Relaxed point defects in Pt2Bi5 (C2/c)

Each is one defect in a periodic cell, named by the atoms that it adds and removes. Nearby atoms may have rearranged, and its site needn't be the most stable one. Unless it was free, the lattice is the bulk crystal's, which may come from another functional.

One Bi vacancy (Bi39Pt16), relaxed in r2SCAN+rVV10:
55
Lattice="16.6086 0 -0.0907 15.8055 -6.8397 6.5615 -15.8055 -6.8397 -6.5615" pbc="T T T"
Bi -12.714 -7.722 -5.412
Bi 0.593 -6.467 -5.285
Pt 2.974 -5.179 -4.815
Pt -5.289 -8.558 -4.689
Bi -2.691 -7.681 -4.479
Bi 1.941 -9.526 -3.903
Bi -6.361 -6.16 -3.832
Bi 7.124 -7.504 -2.836
Bi -1.164 -4.124 -2.727
Bi 3.385 -6.022 -2.197
Bi -4.934 -9.398 -2.085
Bi -4.873 -2.57 -2.09
Pt 5.996 -5.146 -1.976
Pt -2.37 -8.547 -1.889
Bi 8.45 -10.68 -1.63
Bi 8.446 -3.847 -1.62
Pt 2.671 -8.552 -1.453
Pt 10.893 -11.973 -1.43
Pt 10.923 -5.124 -1.443
Pt 2.585 -1.753 -1.436
Bi 5.225 -9.419 -1.265
Bi 5.169 -2.587 -1.257
Bi 13.532 -6.013 -1.245
Bi 1.53 -10.909 -0.638
Bi 9.785 -7.48 -0.598
Bi 1.472 -4.135 -0.622
Bi 9.809 -0.677 -0.595
Bi 6.683 -13.02 0.5
Bi 14.99 -9.513 0.467
Bi 6.687 -6.187 0.497
Bi 14.984 -2.775 0.492
Bi 3.003 -7.691 1.135
Bi 11.392 -11.121 1.164
Bi 11.39 -4.27 1.151
Pt 14.004 -11.967 1.319
Pt 5.598 -8.582 1.34
Pt 13.952 -5.169 1.373
Pt 5.672 -1.764 1.35
Bi 8.037 -9.917 1.511
Bi 8.1 -3.08 1.541
Bi 16.33 -6.469 1.825
Pt 18.733 -5.135 1.806
Pt 10.442 -8.578 1.863
Bi 21.348 -11.13 1.987
Bi 21.35 -4.302 1.975
Bi 13.027 -7.714 2.068
Bi 17.745 -9.627 2.634
Bi 9.445 -6.154 2.732
Bi 22.913 -7.548 3.721
Bi 14.587 -4.053 3.847
Bi 19.251 -6.018 4.403
Pt 21.842 -5.161 4.57
Pt 13.524 -8.587 4.655
Bi 15.961 -7.315 4.873
Bi 29.287 -6.007 5.282

One Pt vacancy (Bi40Pt15), relaxed in r2SCAN+rVV10:
55
Lattice="16.6086 0 -0.0907 15.8055 -6.8397 6.5615 -15.8055 -6.8397 -6.5615" pbc="T T T"
Bi -12.617 -7.504 -5.5
Bi 0.779 -6.176 -5.349
Pt -5.247 -8.56 -4.654
Bi -2.635 -7.682 -4.427
Bi 2.078 -9.445 -4.072
Bi -6.328 -6.181 -3.793
Bi 7.17 -7.455 -2.892
Bi -1.199 -4.127 -2.653
Bi -1.237 -10.909 -2.648
Bi 3.456 -6.026 -2.465
Pt 6.016 -5.097 -2.094
Bi -4.825 -9.372 -2.031
Bi -4.851 -2.559 -2.024
Bi 8.513 -10.607 -1.781
Pt -2.243 -8.498 -1.797
Bi 8.469 -3.786 -1.78
Pt 2.596 -8.489 -1.507
Pt 2.658 -1.688 -1.542
Pt 10.926 -11.932 -1.396
Bi 0.163 -7.194 -1.411
Pt 10.87 -5.112 -1.397
Bi 5.209 -9.342 -1.306
Bi 5.229 -2.538 -1.307
Bi 13.462 -5.961 -1.187
Bi 1.388 -10.87 -0.755
Bi 1.651 -4.111 -0.704
Bi 9.8 -7.501 -0.542
Bi 9.804 -0.626 -0.541
Bi 6.764 -12.962 0.449
Bi 6.689 -6.101 0.407
Bi 14.997 -9.5 0.629
Bi 15.089 -2.707 0.579
Bi 3.132 -7.614 1.075
Bi 11.421 -11.11 1.212
Bi 11.398 -4.272 1.205
Pt 5.703 -8.525 1.303
Pt 5.71 -1.699 1.288
Pt 14.037 -11.99 1.386
Pt 14.008 -5.123 1.402
Bi 16.416 -6.445 1.567
Bi 8.043 -9.93 1.7
Bi 8.12 -3.038 1.665
Pt 18.812 -5.09 1.762
Bi 21.215 -11.022 1.891
Pt 10.474 -8.58 1.926
Bi 21.396 -4.218 1.945
Bi 13.037 -7.653 2.132
Bi 18.173 -9.813 2.547
Bi 9.437 -6.162 2.788
Bi 22.965 -7.452 3.682
Bi 19.279 -5.927 4.382
Pt 21.881 -5.068 4.542
Pt 13.557 -8.558 4.712
Bi 16.004 -7.309 4.873
Bi 29.305 -6.003 5.368
